Relaxed surfaces of ZrAl4C4 (P-3m1)

Miller indices refer to the conventional cell with roughly a = 3.3 Å, c = 22.0 Å. A slab's termination, or an adsorbate's site, needn't be the most stable one. Unless it was free, the lattice is the bulk crystal's, which may come from another functional.

A (0001) slab (8 Al, 8 C and 2 Zr atoms), relaxed in PBEsol with the first 10 atoms held:
18
Lattice="3.3336 0 0 -1.6668 2.887 0 0 0 35.0885" pbc="T T F"
Al 0 1.925 11.759
C 0 1.925 13.681
Al 0 0 14.025
Al 0 1.925 15.871
C 0 0 16.176
Al 0 0 18.12
C 0 1.925 19.004
Zr 1.667 0.962 20.39
C 0 0 21.73
Zr 0 1.925 23.069
Al 0 0 7.603
C 1.667 0.962 7.816
Al 1.667 0.962 9.763
C 0 0 10.761
C 1.667 0.962 24.454
Al 0 0 25.345
C 0 0 27.313
Al 1.667 0.962 27.504
